Relaxed structures: P-6m2 WN(10-10) on Fm-3m RbH(100)

9 cells of WN(10-10) on 4 of RbH(100), with [0001] along [011]; the film is strained by −1.2% and −2.7% in the plane and +2.1% along its normal. The learned potential PET-MAD placed the film on the substrate, for up to three pairs of terminations. DFT then relaxed up to 6 Å on each side of the interface, with the rest of the substrate held and the rest of the film rigid, and the same atoms of each slab alone.

The interface (28 H, 45 N, 28 Rb and 45 W atoms), relaxed in r2SCAN+rVV10:
146
Lattice="8.4297 0 0 0 8.4297 0 0 0 44.8" pbc="T T F"
Rb 4.214 4.213 6.546
Rb 8.428 4.213 6.546
Rb 4.214 8.428 6.546
Rb 8.428 8.428 6.546
H 2.102 2.103 6.62
H 6.317 2.103 6.62
H 2.102 6.318 6.62
H 6.317 6.318 6.62
H 4.213 0.002 9.511
H 8.427 0.002 9.511
Rb 2.117 2.116 9.525
Rb 6.332 2.116 9.525
H 4.213 4.217 9.511
H 8.427 4.217 9.511
Rb 2.117 6.33 9.525
Rb 6.332 6.33 9.525
Rb 0 0 12.506
Rb 4.215 0 12.506
H 2.107 2.107 12.506
H 6.322 2.107 12.506
Rb 0 4.215 12.506
Rb 4.215 4.215 12.506
H 2.107 6.322 12.506
H 6.322 6.322 12.506
H 0 0 15.486
H 4.215 0 15.486
Rb 2.107 2.107 15.486
Rb 6.322 2.107 15.486
H 0 4.215 15.486
H 4.215 4.215 15.486
Rb 2.107 6.322 15.486
Rb 6.322 6.322 15.486
Rb 0 0 18.466
Rb 4.215 0 18.466
H 2.107 2.107 18.466
H 6.322 2.107 18.466
Rb 0 4.215 18.466
Rb 4.215 4.215 18.466
H 2.107 6.322 18.466
H 6.322 6.322 18.466
H 0.006 0.006 21.468
H 4.236 0.005 21.469
Rb 2.122 2.108 21.464
Rb 6.334 2.108 21.494
H 0.007 4.21 21.468
H 4.235 4.21 21.47
Rb 2.12 6.323 21.461
Rb 6.335 6.322 21.466
H 2.132 2.108 24.308
H 2.133 6.322 24.283
H 6.349 6.323 24.321
H 6.35 2.107 24.442
Rb 0.036 4.221 24.593
Rb 4.231 4.22 24.602
Rb 0.037 8.425 24.59
Rb 4.231 8.426 24.598
N 2.178 0.682 27.57
N 4.981 0.684 27.566
N 7.803 0.684 27.565
N 2.178 3.508 27.571
N 4.981 3.506 27.566
N 7.803 3.506 27.565
N 2.178 6.309 27.59
N 4.978 6.309 27.571
N 7.806 6.309 27.569
W 0.775 2.095 28.304
W 3.581 2.095 28.306
W 6.392 2.095 28.286
W 0.776 4.908 28.323
W 3.58 4.908 28.324
W 6.392 4.907 28.303
W 0.776 7.711 28.322
W 3.58 7.711 28.324
W 6.392 7.712 28.303
N 2.177 2.095 29.994
N 4.992 2.095 29.983
N 7.793 2.095 29.982
N 2.177 4.902 30.008
N 4.991 4.904 29.997
N 7.794 4.904 29.996
N 2.177 7.718 30.008
N 4.991 7.716 29.996
N 7.794 7.716 29.995
W 0.77 0.693 30.808
W 3.583 0.693 30.809
W 6.392 0.693 30.801
W 0.77 3.497 30.808
W 3.583 3.497 30.809
W 6.392 3.497 30.801
W 0.77 6.31 30.814
W 3.583 6.31 30.814
W 6.392 6.31 30.808
N 2.179 0.69 32.468
N 4.989 0.69 32.468
N 7.799 0.69 32.468
N 2.179 3.499 32.468
N 4.989 3.499 32.468
N 7.799 3.499 32.468
N 2.179 6.309 32.468
N 4.989 6.309 32.468
N 7.799 6.309 32.468
W 0.777 2.096 33.319
W 3.587 2.096 33.319
W 6.397 2.096 33.319
W 0.777 4.906 33.319
W 3.587 4.906 33.319
W 6.397 4.906 33.319
W 0.777 7.716 33.319
W 3.587 7.716 33.319
W 6.397 7.716 33.319
N 2.185 2.096 34.973
N 4.995 2.096 34.973
N 7.805 2.096 34.973
N 2.185 4.906 34.973
N 4.995 4.906 34.973
N 7.805 4.906 34.973
N 2.185 7.715 34.973
N 4.995 7.715 34.973
N 7.805 7.715 34.973
W 0.783 0.69 35.839
W 3.592 0.69 35.839
W 6.402 0.69 35.839
W 0.783 3.5 35.839
W 3.592 3.5 35.839
W 6.402 3.5 35.839
W 0.783 6.31 35.839
W 3.592 6.31 35.839
W 6.402 6.31 35.839
N 2.184 0.69 37.505
N 4.994 0.69 37.505
N 7.804 0.69 37.505
N 2.184 3.5 37.505
N 4.994 3.5 37.505
N 7.804 3.5 37.505
N 2.184 6.31 37.505
N 4.994 6.31 37.505
N 7.804 6.31 37.505
W 0.777 2.094 38.252
W 3.587 2.094 38.252
W 6.397 2.094 38.252
W 0.777 4.904 38.252
W 3.587 4.904 38.252
W 6.397 4.904 38.252
W 0.777 7.714 38.252
W 3.587 7.714 38.252
W 6.397 7.714 38.252

The strained slab of P-6m2 WN(10-10) alone (45 N and 45 W atoms), relaxed in r2SCAN+rVV10:
90
Lattice="8.4297 0 0 0 8.4297 0 0 0 24" pbc="T T F"
N 2.175 0.694 6.646
N 4.985 0.694 6.646
N 7.795 0.694 6.646
N 2.175 3.504 6.646
N 4.985 3.504 6.646
N 7.795 3.504 6.646
N 2.175 6.314 6.646
N 4.985 6.314 6.646
N 7.795 6.314 6.646
W 0.77 2.099 7.372
W 3.58 2.099 7.372
W 6.39 2.099 7.372
W 0.77 4.909 7.372
W 3.58 4.909 7.372
W 6.39 4.909 7.372
W 0.77 7.719 7.372
W 3.58 7.719 7.372
W 6.39 7.719 7.372
N 2.175 2.099 9.059
N 4.985 2.099 9.059
N 7.795 2.099 9.059
N 2.175 4.909 9.059
N 4.985 4.909 9.059
N 7.794 4.909 9.059
N 2.175 7.719 9.059
N 4.985 7.719 9.059
N 7.795 7.719 9.059
W 0.769 0.694 9.869
W 3.579 0.694 9.868
W 6.389 0.694 9.868
W 0.769 3.504 9.868
W 3.579 3.504 9.868
W 6.389 3.504 9.869
W 0.769 6.314 9.869
W 3.579 6.314 9.868
W 6.389 6.314 9.868
N 2.175 0.694 11.53
N 4.985 0.694 11.53
N 7.795 0.694 11.53
N 2.175 3.503 11.53
N 4.985 3.503 11.53
N 7.795 3.503 11.53
N 2.175 6.313 11.53
N 4.985 6.313 11.53
N 7.795 6.313 11.53
W 0.774 2.1 12.381
W 3.583 2.1 12.381
W 6.393 2.1 12.381
W 0.774 4.91 12.381
W 3.583 4.91 12.381
W 6.393 4.91 12.381
W 0.774 7.72 12.381
W 3.583 7.72 12.381
W 6.393 7.72 12.381
N 2.182 2.1 14.035
N 4.992 2.1 14.035
N 7.801 2.1 14.035
N 2.182 4.91 14.035
N 4.992 4.91 14.035
N 7.801 4.91 14.035
N 2.182 7.719 14.035
N 4.992 7.719 14.035
N 7.801 7.719 14.035
W 0.779 0.694 14.901
W 3.589 0.694 14.901
W 6.399 0.694 14.901
W 0.779 3.504 14.901
W 3.589 3.504 14.901
W 6.399 3.504 14.901
W 0.779 6.314 14.901
W 3.589 6.314 14.901
W 6.399 6.314 14.901
N 2.181 0.694 16.567
N 4.99 0.694 16.567
N 7.8 0.694 16.567
N 2.181 3.504 16.567
N 4.99 3.504 16.567
N 7.8 3.504 16.567
N 2.181 6.314 16.567
N 4.99 6.314 16.567
N 7.8 6.314 16.567
W 0.774 2.098 17.314
W 3.584 2.098 17.314
W 6.394 2.098 17.314
W 0.774 4.908 17.314
W 3.584 4.908 17.314
W 6.394 4.908 17.314
W 0.774 7.718 17.314
W 3.584 7.718 17.314
W 6.394 7.718 17.314
